Relaxed structures from a DFT study of O at the Σ13 (510)[001] symmetric tilt grain boundary in fcc Cu

They can include metastable forms and reference structures, such as a clean host or a free molecule. Learned potentials proposed many of the starting structures, and made any amorphous part.

A periodic cell (203 Cu and 1 O atoms), relaxed in r2SCAN with the first 36 atoms held:
204
Lattice="10.727 0 0 0 9.1162 0 0 0 24.288" pbc="T T T"
Cu 2.682 0.606 0
Cu 6.257 0.606 0
Cu 9.833 0.606 0
Cu 0.894 4.289 0
Cu 4.47 4.289 0
Cu 8.045 4.289 0
Cu 2.682 6.128 0
Cu 6.257 6.128 0
Cu 9.833 6.128 0
Cu 0.894 7.963 0
Cu 4.47 7.963 0
Cu 8.045 7.963 0
Cu 2.682 2.718 1.156
Cu 6.257 2.718 1.156
Cu 9.833 2.718 1.156
Cu 0.894 0.916 1.518
Cu 4.47 0.916 1.518
Cu 8.045 0.916 1.518
Cu 2.682 8.123 1.769
Cu 6.257 8.123 1.769
Cu 9.833 8.123 1.769
Cu 0.894 6.397 1.901
Cu 4.47 6.397 1.901
Cu 8.045 6.397 1.901
Cu 0.894 6.397 22.387
Cu 4.47 6.397 22.387
Cu 8.045 6.397 22.387
Cu 2.682 8.123 22.519
Cu 6.257 8.123 22.519
Cu 9.833 8.123 22.519
Cu 0.894 0.916 22.77
Cu 4.47 0.916 22.77
Cu 8.045 0.916 22.77
Cu 2.682 2.718 23.132
Cu 6.257 2.718 23.132
Cu 9.833 2.718 23.132
Cu 2.683 4.809 2.249
Cu 6.258 4.808 2.253
Cu 9.832 4.808 2.251
Cu 0.895 3.078 2.751
Cu 4.471 3.075 2.754
Cu 8.045 3.075 2.753
Cu 2.685 1.214 3.158
Cu 6.258 1.211 3.161
Cu 9.832 1.214 3.158
Cu 0.895 8.517 3.487
Cu 4.474 8.516 3.491
Cu 8.044 8.516 3.491
Cu 2.688 6.787 3.812
Cu 6.26 6.789 3.81
Cu 9.829 6.787 3.812
Cu 0.895 5.116 4.115
Cu 4.474 5.117 4.118
Cu 8.046 5.117 4.118
Cu 2.686 3.378 4.46
Cu 6.26 3.378 4.461
Cu 9.834 3.378 4.461
Cu 0.897 1.587 4.834
Cu 4.475 1.582 4.843
Cu 8.046 1.583 4.842
Cu 2.689 8.914 5.214
Cu 6.261 8.914 5.234
Cu 9.832 8.914 5.214
Cu 0.898 7.16 5.585
Cu 4.486 7.164 5.601
Cu 8.036 7.164 5.603
Cu 2.691 5.423 5.925
Cu 6.261 5.43 5.934
Cu 9.832 5.422 5.925
Cu 0.899 3.688 6.229
Cu 4.479 3.693 6.231
Cu 8.045 3.694 6.232
Cu 2.69 1.943 6.569
Cu 6.262 1.948 6.574
Cu 9.835 1.943 6.569
Cu 0.898 0.193 6.928
Cu 4.468 0.192 6.962
Cu 8.057 0.192 6.963
Cu 2.692 7.529 7.308
Cu 9.835 7.527 7.309
Cu 6.262 7.541 7.377
Cu 0.9 5.736 7.683
Cu 4.481 5.749 7.705
Cu 8.046 5.749 7.707
Cu 2.697 3.997 8.025
Cu 6.263 4.006 8.041
Cu 9.831 3.998 8.026
Cu 0.901 2.309 8.335
Cu 4.473 2.319 8.347
Cu 8.054 2.319 8.346
Cu 2.657 0.582 8.704
Cu 6.263 0.586 8.685
Cu 9.871 0.583 8.704
Cu 0.902 7.885 8.968
Cu 4.409 7.92 9.061
Cu 8.12 7.92 9.062
Cu 2.688 6.051 9.386
Cu 6.263 6.051 9.421
Cu 9.841 6.051 9.39
Cu 0.9 4.279 9.832
Cu 4.49 4.314 9.899
Cu 8.039 4.314 9.9
Cu 2.703 2.733 10.235
Cu 6.265 2.697 10.231
Cu 9.826 2.729 10.233
Cu 4.463 0.986 10.389
Cu 8.066 0.984 10.388
Cu 0.903 1.04 10.456
Cu 6.264 8.188 10.653
Cu 2.528 8.235 10.766
Cu 9.998 8.238 10.761
Cu 0.905 6.267 10.971
Cu 4.444 6.404 10.994
Cu 8.08 6.406 10.993
Cu 6.264 1.133 12.147
Cu 2.718 1.229 12.149
Cu 9.812 1.232 12.148
Cu 0.903 3.034 12.148
Cu 4.537 2.998 12.144
Cu 7.993 2.994 12.144
Cu 2.751 4.774 12.126
Cu 9.777 4.768 12.111
O 0.862 7.834 12.136
Cu 4.449 8.511 12.149
Cu 8.08 8.513 12.15
Cu 6.267 4.878 12.161
Cu 0.903 6.274 13.313
Cu 4.436 6.405 13.297
Cu 8.098 6.405 13.297
Cu 2.532 8.24 13.535
Cu 10.005 8.241 13.533
Cu 6.266 8.185 13.642
Cu 0.905 1.045 13.838
Cu 4.463 0.988 13.905
Cu 8.069 0.988 13.906
Cu 2.705 2.737 14.054
Cu 6.266 2.703 14.056
Cu 9.83 2.737 14.055
Cu 4.491 4.317 14.391
Cu 8.043 4.316 14.39
Cu 0.905 4.286 14.461
Cu 6.267 6.048 14.861
Cu 2.683 6.055 14.907
Cu 9.85 6.056 14.909
Cu 4.41 7.922 15.228
Cu 8.123 7.923 15.226
Cu 0.903 7.888 15.324
Cu 2.66 0.588 15.587
Cu 6.266 0.59 15.603
Cu 9.871 0.587 15.586
Cu 4.476 2.322 15.945
Cu 8.055 2.324 15.944
Cu 0.902 2.313 15.955
Cu 6.266 4.007 16.249
Cu 2.7 3.998 16.268
Cu 9.832 3.999 16.267
Cu 0.902 5.737 16.613
Cu 4.482 5.752 16.581
Cu 8.047 5.752 16.582
Cu 6.265 7.543 16.906
Cu 2.694 7.533 16.982
Cu 9.835 7.532 16.982
Cu 4.471 0.196 17.327
Cu 8.058 0.195 17.326
Cu 0.9 0.197 17.362
Cu 2.691 1.943 17.723
Cu 6.263 1.948 17.717
Cu 9.836 1.944 17.722
Cu 0.899 3.689 18.064
Cu 4.481 3.695 18.06
Cu 8.045 3.696 18.06
Cu 2.693 5.424 18.364
Cu 6.263 5.432 18.353
Cu 9.832 5.424 18.364
Cu 0.899 7.163 18.703
Cu 4.489 7.168 18.685
Cu 8.035 7.167 18.686
Cu 2.691 8.914 19.077
Cu 6.262 8.913 19.054
Cu 9.832 8.915 19.076
Cu 4.475 1.583 19.449
Cu 8.045 1.583 19.448
Cu 0.896 1.587 19.457
Cu 2.687 3.378 19.828
Cu 6.261 3.379 19.828
Cu 9.833 3.378 19.829
Cu 0.896 5.117 20.173
Cu 4.474 5.118 20.17
Cu 8.044 5.119 20.171
Cu 2.69 6.787 20.477
Cu 6.259 6.788 20.478
Cu 9.83 6.789 20.477
Cu 0.896 8.517 20.802
Cu 4.475 8.516 20.798
Cu 8.044 8.517 20.798
Cu 2.685 1.215 21.131
Cu 6.259 1.211 21.128
Cu 9.832 1.214 21.132
Cu 0.894 3.077 21.535
Cu 4.471 3.076 21.534
Cu 8.045 3.076 21.534
Cu 2.683 4.808 22.038
Cu 6.256 4.808 22.037
Cu 9.831 4.808 22.039

A periodic cell (204 Cu and 1 O atoms), relaxed in r2SCAN with the first 36 atoms held:
205
Lattice="10.727 0 0 0 9.1162 0 0 0 24.288" pbc="T T T"
Cu 2.682 0.606 0
Cu 6.257 0.606 0
Cu 9.833 0.606 0
Cu 0.894 4.289 0
Cu 4.47 4.289 0
Cu 8.045 4.289 0
Cu 2.682 6.128 0
Cu 6.257 6.128 0
Cu 9.833 6.128 0
Cu 0.894 7.963 0
Cu 4.47 7.963 0
Cu 8.045 7.963 0
Cu 2.682 2.718 1.156
Cu 6.257 2.718 1.156
Cu 9.833 2.718 1.156
Cu 0.894 0.916 1.518
Cu 4.47 0.916 1.518
Cu 8.045 0.916 1.518
Cu 2.682 8.123 1.769
Cu 6.257 8.123 1.769
Cu 9.833 8.123 1.769
Cu 0.894 6.397 1.901
Cu 4.47 6.397 1.901
Cu 8.045 6.397 1.901
Cu 0.894 6.397 22.387
Cu 4.47 6.397 22.387
Cu 8.045 6.397 22.387
Cu 2.682 8.123 22.519
Cu 6.257 8.123 22.519
Cu 9.833 8.123 22.519
Cu 0.894 0.916 22.77
Cu 4.47 0.916 22.77
Cu 8.045 0.916 22.77
Cu 2.682 2.718 23.132
Cu 6.257 2.718 23.132
Cu 9.833 2.718 23.132
Cu 2.681 4.809 2.239
Cu 6.256 4.81 2.241
Cu 9.834 4.81 2.241
Cu 0.897 3.08 2.74
Cu 4.469 3.08 2.74
Cu 8.047 3.079 2.737
Cu 2.683 1.212 3.149
Cu 6.257 1.211 3.147
Cu 9.835 1.212 3.147
Cu 0.897 8.511 3.478
Cu 4.47 8.512 3.479
Cu 8.046 8.512 3.479
Cu 2.683 6.782 3.804
Cu 6.258 6.783 3.8
Cu 9.835 6.784 3.8
Cu 0.899 5.113 4.105
Cu 4.468 5.113 4.105
Cu 8.047 5.113 4.104
Cu 2.684 3.376 4.444
Cu 6.259 3.375 4.435
Cu 9.836 3.375 4.435
Cu 0.899 1.581 4.816
Cu 4.472 1.58 4.817
Cu 8.048 1.581 4.814
Cu 2.686 8.907 5.201
Cu 6.259 8.911 5.199
Cu 9.838 8.912 5.198
Cu 0.899 7.155 5.577
Cu 4.473 7.154 5.578
Cu 8.048 7.157 5.573
Cu 2.687 5.413 5.915
Cu 6.259 5.414 5.904
Cu 9.839 5.413 5.904
Cu 0.897 3.683 6.205
Cu 4.477 3.683 6.206
Cu 8.049 3.678 6.199
Cu 2.688 1.94 6.543
Cu 6.262 1.944 6.54
Cu 9.837 1.945 6.538
Cu 0.901 0.193 6.918
Cu 4.474 0.191 6.919
Cu 8.049 0.193 6.914
Cu 2.688 7.519 7.303
Cu 6.263 7.524 7.294
Cu 9.838 7.527 7.291
Cu 0.889 5.726 7.674
Cu 4.488 5.727 7.678
Cu 8.048 5.726 7.653
Cu 2.689 3.979 8.013
Cu 6.279 3.985 8.006
Cu 9.824 3.984 8.003
Cu 0.901 2.309 8.317
Cu 4.477 2.309 8.318
Cu 8.052 2.312 8.326
Cu 6.265 0.59 8.646
Cu 9.838 0.592 8.642
Cu 2.689 0.575 8.653
Cu 0.892 7.902 8.979
Cu 4.487 7.9 8.981
Cu 8.051 7.895 8.967
Cu 2.686 6.032 9.325
Cu 9.797 6.04 9.35
Cu 6.307 6.035 9.366
Cu 0.845 4.278 9.822
Cu 4.532 4.276 9.83
Cu 8.055 4.291 9.889
Cu 2.688 2.715 10.224
Cu 6.28 2.693 10.239
Cu 9.83 2.691 10.237
Cu 0.902 0.983 10.371
Cu 4.479 0.984 10.373
Cu 8.055 0.969 10.369
Cu 2.69 8.223 10.643
Cu 6.284 8.195 10.622
Cu 9.823 8.202 10.617
Cu 0.748 6.383 10.983
Cu 4.609 6.384 10.982
Cu 8.065 6.384 11.002
O 2.677 6.11 11.316
Cu 0.882 2.968 12.133
Cu 4.502 2.964 12.134
Cu 8.057 2.959 12.15
Cu 6.279 1.146 12.153
Cu 9.833 1.146 12.154
Cu 2.69 1.161 12.152
Cu 6.312 4.799 12.171
Cu 9.796 4.802 12.226
Cu 0.878 8.527 12.16
Cu 4.503 8.528 12.162
Cu 8.055 8.504 12.16
Cu 2.7 4.672 12.633
Cu 0.855 6.422 13.344
Cu 4.542 6.421 13.344
Cu 8.046 6.403 13.321
Cu 2.693 8.232 13.687
Cu 6.276 8.207 13.693
Cu 9.834 8.201 13.691
Cu 0.896 0.984 13.939
Cu 4.488 0.986 13.939
Cu 8.055 0.981 13.935
Cu 2.693 2.684 14.1
Cu 6.273 2.707 14.06
Cu 9.838 2.706 14.063
Cu 0.889 4.301 14.427
Cu 4.499 4.301 14.43
Cu 8.055 4.3 14.395
Cu 6.285 6.036 14.935
Cu 9.824 6.032 14.924
Cu 2.694 6.053 14.912
Cu 0.905 7.903 15.322
Cu 4.478 7.905 15.323
Cu 8.055 7.9 15.329
Cu 2.691 0.605 15.662
Cu 6.27 0.6 15.658
Cu 9.838 0.598 15.656
Cu 0.897 2.32 15.981
Cu 4.483 2.32 15.983
Cu 8.054 2.327 15.971
Cu 2.691 4 16.279
Cu 6.27 3.989 16.278
Cu 9.839 3.99 16.277
Cu 0.899 5.732 16.614
Cu 4.48 5.733 16.617
Cu 8.056 5.726 16.623
Cu 2.689 7.527 16.992
Cu 6.266 7.529 16.993
Cu 9.842 7.527 16.991
Cu 0.9 0.197 17.379
Cu 4.477 0.197 17.381
Cu 8.052 0.202 17.38
Cu 2.687 1.957 17.758
Cu 6.266 1.952 17.76
Cu 9.838 1.952 17.758
Cu 0.898 3.691 18.084
Cu 4.476 3.691 18.085
Cu 8.051 3.688 18.089
Cu 2.687 5.422 18.376
Cu 6.264 5.419 18.379
Cu 9.839 5.419 18.38
Cu 0.899 7.158 18.711
Cu 4.475 7.158 18.712
Cu 8.051 7.16 18.71
Cu 2.686 8.915 19.09
Cu 6.262 8.913 19.092
Cu 9.838 8.912 19.09
Cu 0.897 1.588 19.476
Cu 4.472 1.588 19.476
Cu 8.049 1.586 19.481
Cu 2.685 3.384 19.853
Cu 6.26 3.382 19.853
Cu 9.837 3.382 19.853
Cu 0.897 5.117 20.186
Cu 4.472 5.116 20.186
Cu 8.047 5.117 20.186
Cu 2.685 6.786 20.486
Cu 6.26 6.784 20.487
Cu 9.836 6.785 20.487
Cu 0.897 8.514 20.809
Cu 4.471 8.514 20.808
Cu 8.048 8.513 20.809
Cu 2.683 1.214 21.142
Cu 6.258 1.213 21.142
Cu 9.835 1.213 21.142
Cu 4.47 3.081 21.55
Cu 8.045 3.081 21.549
Cu 0.895 3.081 21.55
Cu 2.681 4.812 22.053
Cu 6.256 4.811 22.053
Cu 9.833 4.811 22.053

A periodic cell (204 Cu and 1 O atoms), relaxed in r2SCAN with the first 36 atoms held:
205
Lattice="10.727 0 0 0 9.1162 0 0 0 24.288" pbc="T T T"
Cu 2.682 0.606 0
Cu 6.257 0.606 0
Cu 9.833 0.606 0
Cu 0.894 4.289 0
Cu 4.47 4.289 0
Cu 8.045 4.289 0
Cu 2.682 6.128 0
Cu 6.257 6.128 0
Cu 9.833 6.128 0
Cu 0.894 7.963 0
Cu 4.47 7.963 0
Cu 8.045 7.963 0
Cu 2.682 2.718 1.156
Cu 6.257 2.718 1.156
Cu 9.833 2.718 1.156
Cu 0.894 0.916 1.518
Cu 4.47 0.916 1.518
Cu 8.045 0.916 1.518
Cu 2.682 8.123 1.769
Cu 6.257 8.123 1.769
Cu 9.833 8.123 1.769
Cu 0.894 6.397 1.901
Cu 4.47 6.397 1.901
Cu 8.045 6.397 1.901
Cu 0.894 6.397 22.387
Cu 4.47 6.397 22.387
Cu 8.045 6.397 22.387
Cu 2.682 8.123 22.519
Cu 6.257 8.123 22.519
Cu 9.833 8.123 22.519
Cu 0.894 0.916 22.77
Cu 4.47 0.916 22.77
Cu 8.045 0.916 22.77
Cu 2.682 2.718 23.132
Cu 6.257 2.718 23.132
Cu 9.833 2.718 23.132
Cu 2.682 4.813 2.237
Cu 6.258 4.813 2.239
Cu 9.834 4.811 2.236
Cu 0.895 3.083 2.738
Cu 4.47 3.086 2.739
Cu 8.046 3.083 2.738
Cu 2.681 1.219 3.146
Cu 6.26 1.219 3.146
Cu 9.834 1.214 3.145
Cu 0.894 8.515 3.479
Cu 4.471 8.517 3.48
Cu 8.049 8.515 3.479
Cu 2.682 6.787 3.802
Cu 6.26 6.787 3.803
Cu 9.835 6.786 3.8
Cu 0.895 5.117 4.103
Cu 4.471 5.12 4.107
Cu 8.049 5.117 4.103
Cu 2.684 3.388 4.437
Cu 6.261 3.388 4.436
Cu 9.836 3.381 4.437
Cu 0.893 1.59 4.814
Cu 4.473 1.596 4.81
Cu 8.052 1.59 4.813
Cu 2.681 8.922 5.191
Cu 6.266 8.922 5.192
Cu 9.837 8.917 5.202
Cu 0.892 7.161 5.578
Cu 4.473 7.167 5.577
Cu 8.056 7.161 5.578
Cu 2.681 5.422 5.913
Cu 6.268 5.422 5.913
Cu 9.838 5.418 5.907
Cu 0.896 3.691 6.209
Cu 4.475 3.695 6.207
Cu 8.053 3.692 6.209
Cu 2.683 1.962 6.53
Cu 6.268 1.962 6.529
Cu 9.838 1.957 6.544
Cu 0.892 0.203 6.917
Cu 4.476 0.22 6.901
Cu 8.058 0.202 6.917
Cu 2.678 7.548 7.277
Cu 6.274 7.547 7.277
Cu 9.839 7.523 7.311
Cu 0.88 5.732 7.676
Cu 4.477 5.747 7.663
Cu 8.073 5.732 7.675
Cu 2.678 3.997 8.02
Cu 6.276 3.996 8.019
Cu 9.84 3.997 8.023
Cu 0.895 2.324 8.325
Cu 4.477 2.327 8.322
Cu 8.061 2.325 8.325
Cu 2.681 0.608 8.625
Cu 6.274 0.608 8.626
Cu 9.841 0.59 8.651
Cu 4.478 7.947 8.936
Cu 0.895 7.899 8.981
Cu 8.06 7.899 8.981
Cu 2.669 6.079 9.311
Cu 6.285 6.078 9.311
Cu 9.84 6.019 9.425
Cu 4.479 4.318 9.795
Cu 0.915 4.298 9.891
Cu 8.04 4.298 9.894
Cu 2.682 2.679 10.21
Cu 6.274 2.679 10.212
Cu 9.843 2.707 10.228
Cu 0.895 0.975 10.368
Cu 4.478 0.993 10.369
Cu 8.063 0.977 10.368
Cu 2.689 8.235 10.604
Cu 6.268 8.236 10.603
Cu 9.842 8.175 10.629
Cu 4.478 6.524 10.858
Cu 0.956 6.388 10.989
Cu 7.997 6.389 10.989
O 4.481 4.885 11.896
Cu 9.84 4.818 11.961
Cu 9.844 1.121 12.146
Cu 0.855 2.94 12.148
Cu 8.106 2.935 12.149
Cu 0.903 8.491 12.145
Cu 8.055 8.493 12.144
Cu 2.67 1.144 12.158
Cu 6.287 1.143 12.158
Cu 4.48 2.87 12.183
Cu 4.478 8.533 12.156
Cu 6.468 4.749 12.469
Cu 2.496 4.753 12.484
Cu 0.804 6.39 13.315
Cu 4.479 6.405 13.314
Cu 8.153 6.391 13.315
Cu 2.679 8.169 13.666
Cu 6.279 8.171 13.665
Cu 9.843 8.206 13.687
Cu 0.903 0.957 13.936
Cu 4.478 0.977 13.936
Cu 8.055 0.957 13.935
Cu 2.679 2.687 14.101
Cu 6.279 2.688 14.1
Cu 9.843 2.661 14.081
Cu 0.866 4.287 14.419
Cu 8.092 4.287 14.418
Cu 4.479 4.288 14.538
Cu 2.659 6.013 14.892
Cu 6.298 6.015 14.893
Cu 9.842 6.046 14.983
Cu 0.901 7.885 15.324
Cu 4.479 7.873 15.286
Cu 8.056 7.885 15.323
Cu 2.688 0.57 15.649
Cu 6.267 0.57 15.649
Cu 9.841 0.579 15.664
Cu 0.898 2.303 15.979
Cu 4.478 2.294 15.989
Cu 8.055 2.303 15.979
Cu 2.676 3.982 16.293
Cu 6.279 3.983 16.292
Cu 9.841 3.976 16.28
Cu 0.907 5.721 16.634
Cu 4.477 5.734 16.609
Cu 8.048 5.721 16.634
Cu 2.692 7.509 16.983
Cu 6.263 7.509 16.984
Cu 9.84 7.525 17.01
Cu 0.903 0.185 17.38
Cu 4.476 0.172 17.363
Cu 8.048 0.185 17.38
Cu 2.687 1.936 17.755
Cu 6.263 1.936 17.754
Cu 9.838 1.938 17.763
Cu 0.897 3.677 18.09
Cu 4.474 3.683 18.082
Cu 8.052 3.677 18.09
Cu 2.692 5.411 18.384
Cu 6.258 5.411 18.384
Cu 9.839 5.41 18.384
Cu 4.475 7.149 18.71
Cu 0.902 7.152 18.716
Cu 8.045 7.151 18.717
Cu 2.689 8.902 19.089
Cu 6.258 8.902 19.089
Cu 9.837 8.906 19.096
Cu 0.899 1.576 19.479
Cu 4.472 1.575 19.468
Cu 8.045 1.577 19.479
Cu 2.686 3.373 19.851
Cu 6.258 3.373 19.85
Cu 9.835 3.374 19.854
Cu 0.898 5.111 20.187
Cu 4.472 5.109 20.189
Cu 8.045 5.11 20.187
Cu 2.687 6.779 20.49
Cu 6.258 6.779 20.49
Cu 9.835 6.779 20.489
Cu 0.898 8.509 20.811
Cu 4.471 8.509 20.808
Cu 8.046 8.51 20.811
Cu 2.685 1.208 21.142
Cu 6.256 1.209 21.142
Cu 9.834 1.21 21.143
Cu 0.896 3.077 21.548
Cu 4.47 3.074 21.545
Cu 8.044 3.077 21.548
Cu 2.682 4.809 22.054
Cu 6.256 4.809 22.054
Cu 9.832 4.809 22.05

A slab (204 Cu and 1 O atoms), relaxed in r2SCAN with the first 36 atoms held:
205
Lattice="10.727 0 0 0 9.1162 0 0 0 36.42" pbc="T T F"
Cu 0.897 6.409 17.013
Cu 4.473 6.409 17.013
Cu 8.048 6.409 17.013
Cu 2.685 8.138 17.146
Cu 6.261 8.138 17.146
Cu 9.836 8.138 17.146
Cu 0.897 0.931 17.391
Cu 4.473 0.931 17.391
Cu 8.048 0.931 17.391
Cu 2.685 2.721 17.74
Cu 6.261 2.721 17.74
Cu 9.836 2.721 17.74
Cu 2.685 0.624 18.911
Cu 6.261 0.624 18.911
Cu 9.836 0.624 18.911
Cu 0.897 4.307 18.859
Cu 4.473 4.307 18.859
Cu 8.048 4.307 18.859
Cu 2.685 6.146 18.915
Cu 6.261 6.146 18.915
Cu 9.836 6.146 18.915
Cu 0.897 7.982 18.912
Cu 4.473 7.982 18.912
Cu 8.048 7.982 18.912
Cu 2.685 2.747 20.052
Cu 6.261 2.747 20.052
Cu 9.836 2.747 20.052
Cu 0.897 0.942 20.418
Cu 4.473 0.942 20.418
Cu 8.048 0.942 20.418
Cu 2.685 8.139 20.676
Cu 6.261 8.139 20.676
Cu 9.836 8.139 20.676
Cu 0.897 6.412 20.809
Cu 4.473 6.412 20.809
Cu 8.048 6.412 20.809
Cu 0.903 8.668 6.486
Cu 4.479 8.668 6.486
Cu 8.055 8.668 6.486
Cu 2.691 1.254 6.796
Cu 6.267 1.254 6.796
Cu 9.843 1.254 6.796
Cu 0.903 2.987 7.111
Cu 4.479 2.988 7.111
Cu 8.055 2.988 7.111
Cu 2.691 4.728 7.429
Cu 6.267 4.728 7.429
Cu 9.843 4.728 7.429
Cu 0.903 6.477 7.714
Cu 4.479 6.477 7.714
Cu 8.055 6.477 7.714
Cu 2.691 8.205 8.064
Cu 6.267 8.204 8.064
Cu 9.842 8.204 8.064
Cu 0.904 0.899 8.485
Cu 4.479 0.9 8.485
Cu 8.055 0.899 8.485
Cu 2.691 2.662 8.822
Cu 6.267 2.662 8.822
Cu 9.843 2.662 8.822
Cu 0.904 4.414 9.138
Cu 4.48 4.414 9.138
Cu 8.056 4.414 9.138
Cu 2.692 6.151 9.474
Cu 6.267 6.151 9.474
Cu 9.843 6.151 9.474
Cu 0.904 7.897 9.841
Cu 4.48 7.897 9.841
Cu 8.055 7.897 9.84
Cu 2.692 0.539 10.215
Cu 6.268 0.539 10.215
Cu 9.843 0.539 10.215
Cu 0.903 2.304 10.575
Cu 4.479 2.304 10.575
Cu 8.055 2.304 10.575
Cu 2.692 4.048 10.914
Cu 6.268 4.048 10.914
Cu 9.843 4.048 10.914
Cu 0.904 5.785 11.241
Cu 4.479 5.785 11.241
Cu 8.055 5.785 11.241
Cu 2.691 7.535 11.583
Cu 6.267 7.535 11.583
Cu 9.842 7.535 11.583
Cu 0.903 0.185 11.957
Cu 4.478 0.185 11.957
Cu 8.054 0.185 11.957
Cu 2.689 1.948 12.334
Cu 6.265 1.948 12.334
Cu 9.841 1.948 12.333
Cu 0.901 3.702 12.685
Cu 4.477 3.702 12.684
Cu 8.053 3.702 12.685
Cu 2.689 5.444 13.007
Cu 6.264 5.444 13.007
Cu 9.84 5.444 13.007
Cu 0.9 7.179 13.333
Cu 4.476 7.179 13.334
Cu 8.052 7.179 13.333
Cu 2.688 8.923 13.687
Cu 6.263 8.923 13.687
Cu 9.84 8.923 13.687
Cu 0.9 1.591 14.065
Cu 4.476 1.591 14.065
Cu 8.051 1.591 14.065
Cu 2.687 3.385 14.448
Cu 6.263 3.385 14.448
Cu 9.839 3.385 14.448
Cu 0.899 5.127 14.8
Cu 4.475 5.127 14.801
Cu 8.051 5.127 14.799
Cu 2.686 6.803 15.112
Cu 6.262 6.803 15.112
Cu 9.838 6.803 15.112
Cu 0.898 8.531 15.427
Cu 4.474 8.531 15.427
Cu 8.05 8.531 15.426
Cu 2.686 1.22 15.745
Cu 6.261 1.22 15.746
Cu 9.837 1.22 15.746
Cu 0.898 3.085 16.152
Cu 4.473 3.085 16.151
Cu 8.049 3.086 16.151
Cu 2.685 4.819 16.666
Cu 6.26 4.819 16.666
Cu 9.836 4.819 16.667
Cu 2.685 4.825 21.164
Cu 6.259 4.825 21.165
Cu 9.836 4.825 21.165
Cu 0.898 3.092 21.658
Cu 4.473 3.092 21.658
Cu 8.049 3.091 21.66
Cu 2.686 1.236 22.055
Cu 6.262 1.237 22.054
Cu 9.836 1.237 22.053
Cu 0.898 8.541 22.383
Cu 4.473 8.541 22.383
Cu 8.049 8.541 22.383
Cu 2.686 6.805 22.716
Cu 6.261 6.807 22.713
Cu 9.837 6.806 22.713
Cu 0.899 5.129 23.021
Cu 4.472 5.128 23.022
Cu 8.049 5.13 23.02
Cu 2.686 3.393 23.365
Cu 6.262 3.39 23.365
Cu 9.839 3.39 23.365
Cu 0.899 1.6 23.74
Cu 4.474 1.6 23.74
Cu 8.05 1.598 23.744
Cu 2.688 8.937 24.115
Cu 6.266 8.937 24.115
Cu 9.836 8.937 24.114
Cu 0.901 7.186 24.477
Cu 4.476 7.185 24.477
Cu 8.051 7.189 24.479
Cu 2.689 5.434 24.83
Cu 6.263 5.442 24.818
Cu 9.841 5.442 24.818
Cu 0.902 3.705 25.143
Cu 4.476 3.705 25.142
Cu 8.052 3.704 25.135
Cu 2.689 1.974 25.473
Cu 6.261 1.962 25.479
Cu 9.844 1.962 25.479
Cu 0.892 0.201 25.845
Cu 4.486 0.2 25.844
Cu 8.052 0.205 25.862
Cu 2.689 7.531 26.218
Cu 6.262 7.548 26.22
Cu 9.845 7.547 26.22
Cu 0.902 5.794 26.579
Cu 4.477 5.795 26.579
Cu 8.054 5.792 26.571
Cu 6.266 4.054 26.917
Cu 9.84 4.053 26.917
Cu 2.689 4.05 26.961
Cu 8.053 2.317 27.243
Cu 0.912 2.315 27.264
Cu 4.468 2.314 27.264
Cu 2.689 0.549 27.515
Cu 6.244 0.572 27.609
Cu 9.862 0.573 27.609
Cu 0.914 7.919 27.945
Cu 4.466 7.919 27.944
Cu 8.054 7.912 27.927
Cu 6.274 6.096 28.349
Cu 9.833 6.096 28.35
Cu 2.689 6.119 28.385
Cu 0.889 4.381 28.68
Cu 4.491 4.382 28.68
Cu 8.053 4.369 28.688
Cu 6.277 2.638 28.959
Cu 9.829 2.638 28.96
Cu 2.691 2.683 29.037
Cu 8.053 0.897 29.29
Cu 0.877 0.908 29.365
Cu 4.504 0.906 29.366
Cu 6.279 8.263 29.609
Cu 9.83 8.264 29.61
Cu 2.69 8.24 29.712
Cu 0.876 6.552 29.933
Cu 4.503 6.554 29.933
Cu 8.054 6.561 29.932
O 2.691 1.041 30.126
